Relaxed surfaces of AgLiNa2Te4Ba4F4 (P222)

Miller indices refer to the conventional cell with roughly a = 6.5 Å, b = 6.5 Å, c = 9.9 Å. A slab's termination, or an adsorbate's site, needn't be the most stable one. Unless it was free, the lattice is the bulk crystal's, which may come from another functional.

A (112) slab (4 Ag, 16 Ba, 16 F, 4 Li, 8 Na and 16 Te atoms), relaxed in r2SCAN with the first 32 atoms held:
64
Lattice="9.1914 0 0 -0.045 13.5462 0 0 0 27.6157" pbc="T T F"
Na 2.309 5.751 11.276
Li 6.905 5.751 11.276
F 2.287 12.524 11.276
F 6.882 12.524 11.276
Te 6.86 2.877 11.64
Te 2.376 2.767 11.758
Ba 2.288 9.955 12.031
Ba 6.903 9.955 12.031
Ba -0.011 13.527 12.215
Ba 4.584 13.54 12.201
Te 9.122 7.157 12.5
Te 4.688 7.082 12.581
Na 0.023 4.192 12.964
Ag 4.618 4.192 12.964
F 0 10.965 12.964
F 4.596 10.965 12.964
Li 2.332 2.632 14.652
Na 6.927 2.632 14.652
F 2.309 9.405 14.652
F 6.905 9.405 14.652
Te 2.242 13.305 15.016
Te 6.949 13.195 15.134
Ba 2.33 6.837 15.407
Ba 6.906 6.837 15.407
Ba 0.011 10.422 15.577
Ba 4.607 10.408 15.591
Te 4.548 4.039 15.876
Te 0.115 3.964 15.957
Ag 0.045 1.073 16.34
Na 4.641 1.073 16.34
F 0.023 7.846 16.34
F 4.618 7.846 16.34
Na 6.981 8.746 7.682
F 2.325 1.95 8.038
F 6.906 1.915 8.013
Te 2.211 5.995 8.25
Li 2.167 8.781 8.187
Te 6.953 5.823 8.438
Ba 0.019 3.167 8.812
Ba 2.275 13.049 8.788
Ba 6.871 13.044 8.791
Ba 4.612 3.148 8.858
Te 4.527 10.312 8.922
Te 0.016 10.284 9.05
F 0.019 0.526 9.54
F 4.623 0.513 9.53
Na 4.616 7.302 9.48
Ag -0.009 7.169 9.595
F 2.332 6.304 18.094
F 6.925 6.3 18.081
Na 2.242 13.093 18.119
Li 6.949 13.177 18.107
Te 6.95 10.063 18.575
Te 2.337 10.039 18.668
Ba 2.317 3.658 18.776
Ba 6.935 3.672 18.763
Ba 0.037 7.299 18.818
Ba 4.629 7.336 18.842
Ag 4.692 11.617 19.108
Te 9.138 0.983 19.218
Te 4.742 0.84 19.331
F 0.036 4.889 19.601
F 4.624 4.868 19.558
Na -0.03 11.599 20.029

A (102) slab (3 Ag, 12 Ba, 12 F, 3 Li, 6 Na and 12 Te atoms), relaxed in r2SCAN with the first 16 atoms held:
48
Lattice="6.5152 0 0 0 16.3449 0 0 0 26.6517" pbc="T T F"
Te 4.983 14.825 11.847
Ba 4.893 6.97 12.221
Ag 0 0.915 12.328
Na 3.258 0.915 12.328
F 0 9.087 12.328
F 3.258 9.087 12.328
Ba 4.893 11.204 12.436
Te 4.983 3.35 12.809
Te 1.532 12.281 13.799
Ba 1.622 4.388 14.202
F 0 6.515 14.302
F 3.258 6.515 14.302
Li 0 14.688 14.302
Na 3.258 14.688 14.302
Ba 1.622 8.643 14.401
Te 1.532 0.749 14.805
Te 5.139 3.713 7.859
Na 3.137 6.055 7.967
F 6.391 14.197 8.438
Ba 4.898 12.182 8.468
F 3.425 14.213 8.469
Ba 4.929 0.045 8.721
Te 4.886 8.631 8.74
Ag 6.072 6.076 8.9
Te 1.56 1.065 9.888
Li 0.055 3.483 10.242
Na 3.304 3.536 10.185
Ba 1.619 9.443 10.304
F 0.093 11.667 10.261
F 3.186 11.669 10.278
Ba 1.636 13.911 10.418
Te 1.612 5.947 10.848
Te 4.926 9.651 15.845
Ba 4.882 1.71 16.209
Ba 4.884 6.148 16.313
Ag 0.058 12.15 16.314
F 3.324 3.941 16.357
F 6.428 3.945 16.368
Na 3.267 12.098 16.483
Te 4.973 14.586 16.703
Te 1.591 7.025 17.873
Li 0.308 9.582 17.859
Ba 1.587 15.544 17.957
F 0.126 1.423 18.204
F 3.089 1.399 18.158
Ba 1.618 3.435 18.171
Na 3.28 9.533 18.64
Te 1.361 11.901 18.791

A (101) slab (2 Ag, 8 Ba, 8 F, 2 Li, 4 Na and 8 Te atoms), relaxed in r2SCAN with the first 16 atoms held:
32
Lattice="6.5152 0 0 0 11.8766 0 0 0 25.1638" pbc="T T F"
Ba 1.622 0.9 10.605
Te 4.983 7.254 10.863
Ag 0 4.798 11.218
Na 3.258 4.798 11.218
F 0 10.736 11.218
F 3.258 10.736 11.218
Te 4.983 2.342 11.574
Ba 1.622 8.696 11.832
Ba 4.893 10.999 13.332
Te 1.532 5.465 13.609
Li 0 3.028 13.934
Na 3.258 3.028 13.934
F 0 8.967 13.934
F 3.258 8.967 13.934
Te 1.532 0.592 14.26
Ba 4.893 6.934 14.536
Ba 4.91 2.617 8.239
Na 3.327 6.764 8.238
Te 1.559 9.069 8.202
F 3.44 0.718 8.713
F 6.346 0.7 8.684
Te 1.55 4.261 8.721
Li 0.375 6.794 8.928
Ba 4.886 10.462 9.139
Ba 1.611 9.277 16.008
Ag 6.041 1.065 16.175
Te 4.935 3.627 16.439
F 3.065 7.139 16.434
F 0.159 7.161 16.472
Na 3.116 1.074 16.938
Ba 1.593 5.251 16.964
Te 4.92 10.598 17.038

A (111) slab (3 Ag, 12 Ba, 12 F, 3 Li, 6 Na and 12 Te atoms), relaxed in r2SCAN with the first 16 atoms held:
48
Lattice="9.1914 0 0 4.5732 10.9608 0 0 0 27.3918" pbc="T T F"
Ba 6.906 10.376 12.072
Ba 11.521 10.376 12.072
F 4.641 0.663 12.648
F 9.236 0.663 12.648
Na 6.927 6.144 12.648
Li 11.523 6.144 12.648
Te 4.548 7.859 13.38
Te 9.306 7.813 13.48
Te 2.287 3.522 13.88
Te 6.994 3.454 14.026
Na 4.641 5.18 14.735
Ag 9.236 5.18 14.735
F 6.927 10.661 14.735
F 11.523 10.661 14.735
Ba 4.652 0.943 15.32
Ba 9.248 0.952 15.302
Ba 2.324 1.39 8.257
Ba 6.913 1.361 8.253
Na 11.587 7.892 8.295
F 4.631 2.321 8.625
F 9.202 2.337 8.62
Li 6.793 8.052 8.752
Te 9.134 9.707 8.933
Te 4.639 9.719 9.119
Te 6.841 5.435 9.657
Te 2.376 5.334 9.858
Na 9.238 7.065 10.46
Ag 4.605 6.971 10.594
F 2.334 1.64 10.705
F 6.923 1.657 10.696
Ba 4.637 3.034 11.211
Ba 9.216 3.023 11.23
Ba 6.956 8.303 16.148
Ba 11.512 8.294 16.176
F 4.642 9.642 16.684
F 9.235 9.691 16.697
Na 2.289 4.275 16.898
Li 6.999 4.341 16.89
Te 9.145 5.973 17.549
Te 4.738 5.902 17.695
Te 6.998 1.586 18.282
Te 2.379 1.589 18.426
Ag 4.728 3.207 18.352
F 6.963 8.993 18.753
F 11.532 8.977 18.784
Ba 4.657 9.882 19.132
Ba 9.245 9.998 19.145
Na 9.218 3.443 19.188

A (201) slab (8 Ag, 32 Ba, 32 F, 8 Li, 16 Na and 32 Te atoms), relaxed in r2SCAN:
128
Lattice="13.0304 0 0 0 20.9311 0 0 0 28.129" pbc="T T F"
F 12.822 4.583 8.172
F 3.489 4.669 8.238
F 3.306 15.285 8.275
F 12.815 15.254 8.256
Te 5.044 12.028 8.449
Te 8.12 1.669 8.53
Te 11.293 11.876 8.489
Te 1.594 1.238 8.619
Na 3.264 9.632 8.949
Ba 1.55 13.662 8.933
Na 9.6 9.452 9.004
Na 9.793 20.111 8.963
Ba 4.74 2.821 9.099
Ba 11.546 2.801 9.111
Na 3.295 19.831 9.064
Ba 8.169 13.159 9.269
Ba 1.592 5.306 9.651
Li 6.916 20.338 9.677
Ag 12.467 9.767 9.847
Ag 6.126 9.893 9.798
Li 0.382 20.139 9.875
Ba 4.812 15.902 10.01
Te 8.029 17.754 10.031
Ba 8.155 5.402 10.095
Ba 11.48 16.028 10.053
Te 11.401 7.196 10.217
Te 5.17 7.309 10.162
Te 1.537 17.711 10.405
F 3.28 3.711 11.118
F 13.021 3.678 11.114
F 6.448 3.77 11.067
F 9.85 3.76 11.092
F 0.006 14.245 11.116
F 3.21 14.218 11.128
F 6.592 14.233 11.078
F 9.73 14.284 11.067
Te 5.01 0.143 11.439
Te 1.587 10.673 11.408
Te 11.422 0.13 11.48
Te 8.14 10.69 11.595
Ba 1.642 1.89 12.13
Ba 8.155 1.911 12.139
Ba 4.865 12.399 12.095
Ba 11.428 12.4 12.082
Na 3.324 8.404 12.288
Li 0.038 8.437 12.42
Li 6.541 8.443 12.441
Na 9.86 8.436 12.42
Ag 6.583 18.845 12.441
Na 9.679 18.836 12.413
Na 3.263 18.908 12.505
Ag 0.02 18.87 12.559
Ba 4.86 4.609 13.012
Ba 11.466 4.591 13.016
Ba 1.615 15.045 13.019
Ba 8.147 15.062 13.058
Te 8.078 6.198 13.458
Te 1.551 6.253 13.477
Te 5.025 16.68 13.55
Te 11.463 16.694 13.613
F 6.485 2.745 14.042
F 3.314 2.714 14.074
F 9.829 2.731 14.055
F 13 2.7 14.087
F 0.028 13.174 14.071
F 3.238 13.173 14.073
F 6.543 13.202 14.058
F 9.753 13.203 14.056
Te 4.948 9.682 14.516
Te 11.54 9.696 14.579
Te 8.066 20.123 14.652
Te 1.563 20.178 14.671
Ba 11.375 0.836 15.117
Ba 4.951 0.854 15.113
Ba 1.631 11.314 15.071
Ba 8.13 11.331 15.11
Ag 6.535 7.506 15.57
Na 9.778 7.468 15.624
Ag 0.068 7.531 15.688
Na 3.163 7.54 15.716
Li 0.026 17.933 15.688
Na 3.345 17.94 15.709
Li 6.553 17.939 15.709
Na 9.839 17.972 15.841
Ba 1.64 3.534 15.99
Ba 8.157 3.555 16
Ba 4.913 13.976 16.047
Ba 11.38 13.977 16.034
Te 1.624 15.687 16.534
Te 4.906 5.315 16.649
Te 11.525 5.302 16.69
Te 8.102 15.703 16.721
F 3.334 1.685 17.037
F 9.795 1.734 17.011
F 6.506 1.767 17.015
F 6.521 12.131 17.013
F 9.725 12.158 17.001
F 12.964 1.675 17.062
F 0.077 12.143 17.051
F 3.214 12.092 17.062
Te 8.052 8.665 17.724
Te 4.886 19.18 17.912
Ba 1.64 0.043 18.034
Te 11.685 19.067 17.967
Te 1.513 8.622 18.099
Ba 4.965 10.348 18.076
Ba 11.327 10.474 18.119
Li 6.897 6.237 18.254
Ag 12.641 16.483 18.331
Ag 5.952 16.609 18.282
Ba 8.107 0.139 18.478
Li 0.401 6.038 18.452
Ba 1.654 13.217 18.86
Ba 5.031 2.644 19.018
Ba 11.255 2.624 19.03
Na 9.81 6.545 19.065
Na 3.085 16.924 19.125
Na 3.278 6.265 19.166
Ba 8.065 12.714 19.196
Na 9.779 16.744 19.18
Te 8.109 4.207 19.51
Te 1.605 3.776 19.599
Te 4.778 14.5 19.64
Te 11.56 14.348 19.68
F 10.004 0.776 19.891
F 6.3 11.122 19.873
F 9.821 11.091 19.854
F 6.307 0.862 19.957

A (100) slab (4 Ag, 16 Ba, 16 F, 4 Li, 8 Na and 16 Te atoms), relaxed in r2SCAN:
64
Lattice="9.9508 0 0 0 13.0304 0 0 0 28.7668" pbc="T T F"
Na 9.912 9.356 7.595
F 4.956 0.156 8.225
F 4.966 9.646 8.226
Ag 9.811 12.963 8.865
Te 1.851 11.282 9.047
Te 2.478 4.952 9.289
Te 8.052 7.973 9.447
Ba 6.155 11.42 9.443
Te 7.964 1.671 9.534
Ba 3.557 1.51 9.591
Ba 6.35 4.896 9.744
Ba 3.697 8.204 9.658
Na 0.228 3.403 10.639
Li 0.085 6.603 10.929
Na 9.879 9.886 10.965
F 5.05 3.193 11.213
F 5.093 6.56 11.26
F 4.951 9.818 11.296
F 4.875 12.983 11.262
Li 9.617 0.281 11.498
Te 8.234 4.966 12.624
Te 1.797 1.52 12.699
Ba 3.568 4.908 12.731
Te 1.811 8.111 12.685
Ba 6.33 1.578 12.83
Ba 6.474 8.185 12.792
Te 8.074 11.494 12.811
Ba 3.546 11.392 12.866
Na -0.001 3.253 14.329
F 4.96 3.267 14.35
Ag 0.019 6.526 14.309
F 5.035 6.51 14.325
Na 0.001 9.768 14.438
F 4.991 9.783 14.417
F 4.916 13.026 14.442
Ag 9.932 0.011 14.457
Ba 6.405 4.876 15.901
Ba 3.621 8.093 15.937
Ba 3.477 1.67 15.975
Te 1.877 4.979 15.956
Ba 6.383 11.423 16.036
Te 8.14 1.596 16.082
Te 8.154 8.035 16.068
Te 1.717 11.482 16.143
Li 0.334 6.796 17.269
F 4.858 0.045 17.507
F 5 3.302 17.471
F 5.075 6.468 17.504
F 4.901 9.708 17.553
Li 9.866 0.088 17.838
Na 0.072 3.371 17.801
Na 9.723 9.918 18.128
Ba 3.601 11.411 19.023
Ba 6.254 1.689 19.109
Ba 6.394 8.025 19.176
Te 1.987 8.187 19.232
Te 1.898 1.457 19.32
Ba 3.795 4.904 19.324
Te 7.473 11.468 19.477
Te 8.1 4.766 19.72
Ag 0.14 6.448 19.902
F 4.985 3.131 20.54
F 4.995 6.671 20.542
Na 0.039 2.841 21.172

A (110) slab (6 Ag, 24 Ba, 24 F, 6 Li, 12 Na and 24 Te atoms), relaxed in r2SCAN with the first 48 atoms held:
96
Lattice="9.1914 0 0 0 19.9017 0 0 0 29.6977" pbc="T T F"
Te 4.548 1.864 12.496
Ba 4.629 6.35 12.541
Te 4.548 11.815 12.496
Ba 4.629 16.301 12.541
Li 2.332 0 12.551
Na 6.927 0 12.551
Te 0.115 1.864 12.606
F 2.332 4.975 12.551
F 6.927 4.975 12.551
Ba 0.034 6.35 12.561
Li 2.332 9.951 12.551
Na 6.927 9.951 12.551
Te 0.115 11.815 12.606
F 2.332 14.926 12.551
F 6.927 14.926 12.551
Ba 0.034 16.301 12.561
Ag 0.045 0 14.849
Na 4.641 0 14.849
Ba 2.333 3.601 14.849
Ba 6.948 3.601 14.849
F 0.045 4.975 14.849
F 4.641 4.975 14.849
Te 2.287 8.087 14.768
Ag 0.045 9.951 14.849
Na 4.641 9.951 14.849
Ba 2.333 13.552 14.849
Ba 6.948 13.552 14.849
F 0.045 14.926 14.849
F 4.641 14.926 14.849
Te 2.287 18.038 14.768
Te 6.994 8.087 14.93
Te 6.994 18.038 14.93
Na 2.354 0 17.147
Li 6.95 0 17.147
Te 9.167 1.864 17.091
F 2.354 4.975 17.147
F 6.95 4.975 17.147
Ba 0.056 6.35 17.137
Na 2.354 9.951 17.147
Li 6.95 9.951 17.147
Te 9.167 11.815 17.091
F 2.354 14.926 17.147
F 6.95 14.926 17.147
Ba 0.056 16.301 17.137
Te 4.733 1.864 17.202
Ba 4.652 6.35 17.156
Te 4.733 11.815 17.202
Ba 4.652 16.301 17.156
Na 2.33 0.014 7.831
Te 9.128 1.975 7.995
Te 4.663 1.817 8.086
Ba 9.178 5.683 8.056
Li 6.86 0.286 8.187
F 2.37 5.06 8.165
F 6.807 5.067 8.216
Ba 4.59 6.146 8.224
Te 6.854 8.282 9.905
Te 2.323 8.175 10.099
Na 0.046 9.97 10.14
Ag 4.633 19.725 10.148
Te 6.867 17.887 10.194
Na 0.04 19.748 10.165
Ba 2.353 3.345 10.256
Ba 6.862 3.371 10.308
F 0.008 4.927 10.385
F 4.611 4.955 10.38
Ba 2.337 13.752 10.405
Ba 6.906 13.764 10.394
F 0.026 14.648 10.363
F 4.623 14.675 10.365
Te 2.384 17.941 10.372
Ag 4.559 9.693 10.647
Ag 4.723 19.644 19.051
Ba 2.375 3.813 19.303
Ba 6.944 3.802 19.293
F 0.064 4.698 19.335
F 4.658 4.724 19.332
Te 6.897 7.99 19.326
F 0.082 14.878 19.313
F 4.671 14.906 19.318
Ba 2.42 13.322 19.39
Ba 6.928 13.296 19.442
Te 2.414 7.936 19.504
Na 0.05 9.797 19.532
Ag 4.649 9.774 19.549
Na 0.044 0.019 19.558
Te 6.959 18.126 19.598
Te 2.427 18.233 19.792
Li 2.421 10.237 21.511
F 2.475 15.018 21.482
F 6.912 15.011 21.533
Ba 4.691 16.097 21.474
Te 4.618 11.768 21.611
Ba 0.103 15.634 21.641
Te 0.153 11.926 21.703
Na 6.952 9.965 21.867
